Relaxed structures from a DFT study of interstitial F in amorphous In-Ga-Zn oxide (In:Ga:Zn = 2:1:3)

They can include metastable forms and reference structures, such as a clean host or a free molecule. Learned potentials proposed many of the starting structures, and made any amorphous part.

A periodic cell (FGa12In24O90Zn36, charge -1), relaxed in r2SCAN:
163
Lattice="12.6884 0 0 0 12.6884 0 0 0 12.6884" pbc="T T T"
O 4.365 5.487 0.018
Ga 6.179 5.956 0.059
Zn 8.883 10.298 0.123
O 1.426 1.809 0.27
O 12.21 12.232 0.536
In 6.07 2.351 0.558
Ga 1.196 3.614 0.565
O 6.99 0.274 0.663
O 4.154 11.97 0.698
O 12.062 3.831 0.751
O 2.179 9.45 0.755
O 12.077 9.63 0.793
Zn 8.339 4.159 0.947
O 5.587 7.814 0.941
Zn 11.046 5.47 1.023
O 8.823 8.421 1.014
In 0.602 7.988 1.379
In 8.837 0.936 1.549
Zn 3.876 8.42 1.489
O 9.52 11.559 1.513
Ga 3.471 5.489 1.625
O 7.185 5.771 1.642
In 5.983 11.296 1.627
O 4.4 2.464 1.722
O 10.884 1.486 1.776
Ga 11.293 11.068 1.799
In 0.441 0.84 1.948
Zn 2.894 10.914 1.943
O 2.208 4.223 1.969
O 2.56 7.064 2.012
Zn 7.133 8.441 2.019
Zn 3.813 0.729 2.056
O 7.464 2.603 2.114
O 11.656 6.867 2.138
O 9.749 4.438 2.209
Zn 10.168 8.194 2.365
O 4.383 9.876 2.675
O 2.232 12.574 2.784
O 7.232 10.219 2.878
In 11.12 3.13 3.008
O 4.619 5.223 3.094
O 10.67 9.886 3.232
Ga 6.339 5.866 3.264
O 12.258 11.974 3.275
O 5.351 12.678 3.263
O 0.367 2.438 3.364
Zn 6.652 1.481 3.474
Zn 4.269 3.309 3.452
O 0.598 8.323 3.606
O 8.303 0.436 3.671
Zn 1.43 4.041 3.739
Zn 9.217 5.332 3.792
O 6.553 7.66 3.779
In 8.896 11.047 3.812
Zn 2.246 7.255 4.04
O 9.697 7.223 4.059
Zn 5.067 8.889 4.285
In 11.854 6.792 4.414
In 12.591 10.131 4.366
O 11.038 4.77 4.484
O 1.107 5.745 4.51
O 7.473 5.201 4.592
O 5.643 2.583 4.705
Zn 11.65 0.5 4.77
O 2.763 2.976 4.824
Zn 2.187 12.432 4.796
O 10.606 2.188 4.972
O 1.799 10.584 5.109
O 3.649 7.738 5.225
In 5.36 12.017 5.235
In 8.103 7.755 5.335
O 10.128 12.109 5.392
Zn 8.95 1.059 5.456
O 8.4 9.819 5.617
Zn 6.919 3.748 5.697
O 0.65 0.655 5.821
O 4.945 10.114 5.795
O 11.496 9.327 5.938
O 3.675 0.341 5.973
Ga 1.411 2.336 6.012
Ga 11.186 3.678 5.956
In 4.312 2.493 6.34
F 6.239 7.535 6.424
O 0.242 3.632 6.533
Zn 0.996 5.668 6.514
O 12.001 6.607 6.535
In 2.991 9.588 6.5
Zn 10.11 10.505 6.513
O 6.957 12.276 6.539
O 7.985 2.341 6.607
O 5.314 4.375 6.816
In 4.384 6.554 6.89
O 8.78 7.049 7.156
Zn 7.469 10.535 7.239
O 1.427 8.242 7.269
O 2.657 5.45 7.374
O 2.541 2.292 7.496
O 10.411 4.273 7.497
Ga 12.449 8.979 7.464
Zn 12.556 12.658 7.599
Zn 6.901 1.028 7.85
O 0.139 10.751 7.935
O 11.123 1.206 8.037
Zn 8.765 3.451 8.031
O 5.07 1.556 8.145
In 10.598 6.448 8.083
O 3.869 8.31 8.103
O 9.332 11.106 8.188
In 3.228 0.339 8.283
O 3.192 10.928 8.305
Zn 2.355 3.982 8.609
Zn 9.619 0.303 8.711
Ga 5.617 4.533 8.676
O 5.617 6.337 8.714
In 7.421 7.306 8.749
O 6.945 9.386 8.741
O 11.458 8.262 8.845
Ga 2.252 7.811 8.896
O 1.187 0.152 9.064
In 11.693 2.956 9.136
O 7.175 3.749 9.092
In 4.914 9.909 9.179
O 7.975 0.861 9.483
Ga 1.117 10.981 9.553
O 0.974 3.168 9.681
O 4.141 4.018 9.706
O 9.732 3.272 9.849
O 11.83 5.285 9.805
O 9.143 6.551 9.762
Zn 9.41 10.294 9.853
Zn 4.782 2.188 10.038
O 2.103 6.336 9.953
O 1.413 9.07 10.03
O 5.37 11.69 10.228
O 3.297 1.058 10.427
Zn 10.056 4.997 10.622
O 12.182 10.87 10.707
In 1.267 1.416 10.834
In 7.919 2.733 10.796
In 11.929 8.777 10.836
Ga 0.558 5.799 10.883
O 4.362 8.886 10.91
O 11.797 1.474 11.022
Zn 3.395 5.252 11.057
O 9.838 9.084 11.227
In 7.104 12.307 11.231
O 6.12 1.656 11.277
O 2.098 11.345 11.251
O 9.228 11.743 11.254
O 6.88 7.098 11.4
Zn 2.709 9.434 11.541
Zn 3.908 12.179 11.468
Zn 11.092 12.377 11.453
In 8.887 7.343 11.846
O 1.672 4.763 11.933
Zn 5.953 8.801 11.936
O 12.672 7.203 12.004
O 6.857 4.148 12.242
O 9.656 5.515 12.394
O 9.069 2.321 12.525
O 6.915 10.395 12.454
Zn 0.654 10.862 12.486
Zn 11.016 2.37 12.585

A periodic cell (FGa12In24O90Zn36, charge -1), relaxed in HSE06:
163
Lattice="12.6884 0 0 0 12.6884 0 0 0 12.6884" pbc="T T T"
O 4.363 5.493 0.02
Ga 6.18 5.949 0.065
Zn 8.874 10.3 0.143
O 1.411 1.819 0.261
In 6.079 2.347 0.557
Ga 1.188 3.622 0.559
O 12.225 12.231 0.558
O 6.995 0.269 0.665
O 12.062 3.839 0.748
O 2.172 9.442 0.749
O 4.171 11.962 0.702
O 5.584 7.809 0.945
O 12.081 9.637 0.858
Zn 8.336 4.153 0.95
Zn 11.032 5.468 1.022
O 8.833 8.419 1.009
In 0.6 7.991 1.389
In 8.835 0.936 1.547
Zn 3.873 8.414 1.488
O 9.537 11.573 1.507
Ga 3.473 5.492 1.624
O 7.18 5.763 1.642
In 5.992 11.294 1.627
O 4.43 2.443 1.738
O 10.874 1.488 1.781
Ga 11.297 11.082 1.828
In 0.451 0.841 1.946
Zn 2.914 10.908 1.935
O 2.216 4.221 1.952
O 2.556 7.061 2.011
Zn 7.136 8.442 2.009
Zn 3.833 0.71 2.068
O 7.466 2.586 2.104
O 11.661 6.867 2.131
O 9.753 4.427 2.206
Zn 10.186 8.213 2.364
O 4.39 9.862 2.669
O 2.232 12.568 2.775
O 7.257 10.227 2.853
In 11.115 3.124 3.009
O 4.625 5.227 3.086
O 0.36 2.437 3.336
Ga 6.345 5.867 3.263
O 10.653 9.907 3.255
O 12.272 11.97 3.291
O 5.36 12.652 3.278
Zn 6.643 1.468 3.462
Zn 4.285 3.315 3.455
O 0.583 8.317 3.612
O 8.307 0.438 3.665
Zn 1.442 4.029 3.723
Zn 9.218 5.334 3.785
O 6.571 7.657 3.774
In 8.889 11.06 3.816
Zn 2.239 7.251 4.043
O 9.704 7.223 4.054
Zn 5.064 8.871 4.283
In 11.857 6.767 4.398
In 12.588 10.118 4.37
O 11.034 4.762 4.475
O 1.104 5.736 4.492
O 7.47 5.176 4.572
O 5.638 2.564 4.711
Zn 11.648 0.501 4.77
O 2.764 2.97 4.823
Zn 2.169 12.418 4.794
O 10.618 2.199 4.971
O 1.783 10.575 5.13
O 3.644 7.726 5.233
In 8.118 7.774 5.316
In 5.339 12.015 5.251
Zn 8.959 1.085 5.438
O 10.117 12.123 5.391
O 8.397 9.827 5.609
Zn 6.9 3.744 5.695
O 0.645 0.661 5.828
O 4.93 10.112 5.768
O 3.663 0.345 5.962
Ga 1.418 2.332 6.01
Ga 11.194 3.69 5.957
O 11.509 9.364 5.959
In 4.308 2.476 6.337
F 6.242 7.507 6.394
O 0.256 3.637 6.493
Zn 0.996 5.65 6.492
O 11.997 6.596 6.509
In 3.003 9.591 6.502
Zn 10.101 10.522 6.505
O 7.987 2.345 6.608
O 6.918 12.27 6.553
O 5.295 4.355 6.818
In 4.375 6.562 6.903
O 8.788 7.055 7.124
Zn 7.47 10.541 7.237
O 1.429 8.271 7.272
O 2.647 5.474 7.392
O 2.544 2.284 7.491
O 10.418 4.275 7.499
Ga 12.462 9.014 7.475
Zn 12.572 12.684 7.618
Zn 6.895 1.034 7.853
Zn 8.77 3.446 8.037
O 0.12 10.773 7.979
O 11.121 1.21 8.071
O 5.056 1.55 8.143
In 10.601 6.459 8.051
O 3.867 8.31 8.108
O 9.325 11.099 8.194
In 3.23 0.337 8.29
O 3.265 10.944 8.263
Zn 2.359 3.972 8.602
Zn 9.612 0.29 8.721
Ga 5.616 4.526 8.668
O 5.643 6.327 8.683
In 7.428 7.31 8.698
O 6.926 9.371 8.719
O 11.473 8.251 8.828
Ga 2.248 7.819 8.889
O 1.203 0.146 9.085
O 7.168 3.736 9.095
In 11.672 2.945 9.175
In 4.919 9.916 9.181
O 7.972 0.869 9.489
Ga 1.072 10.993 9.601
O 0.956 3.152 9.658
O 4.144 4.021 9.705
O 9.134 6.579 9.729
O 11.836 5.301 9.811
O 9.725 3.293 9.863
Zn 9.408 10.3 9.869
Zn 4.78 2.182 10.041
O 2.104 6.365 9.97
O 1.404 9.082 10.018
O 5.386 11.682 10.25
O 3.291 1.058 10.432
Zn 10.053 5.038 10.597
O 12.167 10.847 10.747
In 1.268 1.434 10.833
In 7.916 2.733 10.797
In 11.922 8.756 10.809
Ga 0.56 5.817 10.884
O 4.366 8.912 10.909
O 11.8 1.468 11.037
Zn 3.391 5.254 11.057
O 9.85 9.065 11.218
In 7.103 12.311 11.245
O 6.124 1.659 11.286
O 2.089 11.334 11.264
O 9.221 11.743 11.254
O 6.883 7.089 11.421
Zn 2.697 9.421 11.528
Zn 3.903 12.171 11.467
Zn 11.093 12.371 11.496
In 8.876 7.352 11.84
O 1.66 4.753 11.913
Zn 5.95 8.792 11.941
O 12.687 7.229 12
O 6.854 4.138 12.25
O 9.658 5.54 12.378
O 9.062 2.31 12.519
O 6.915 10.392 12.462
Zn 0.649 10.839 12.516
Zn 11.012 2.377 12.596
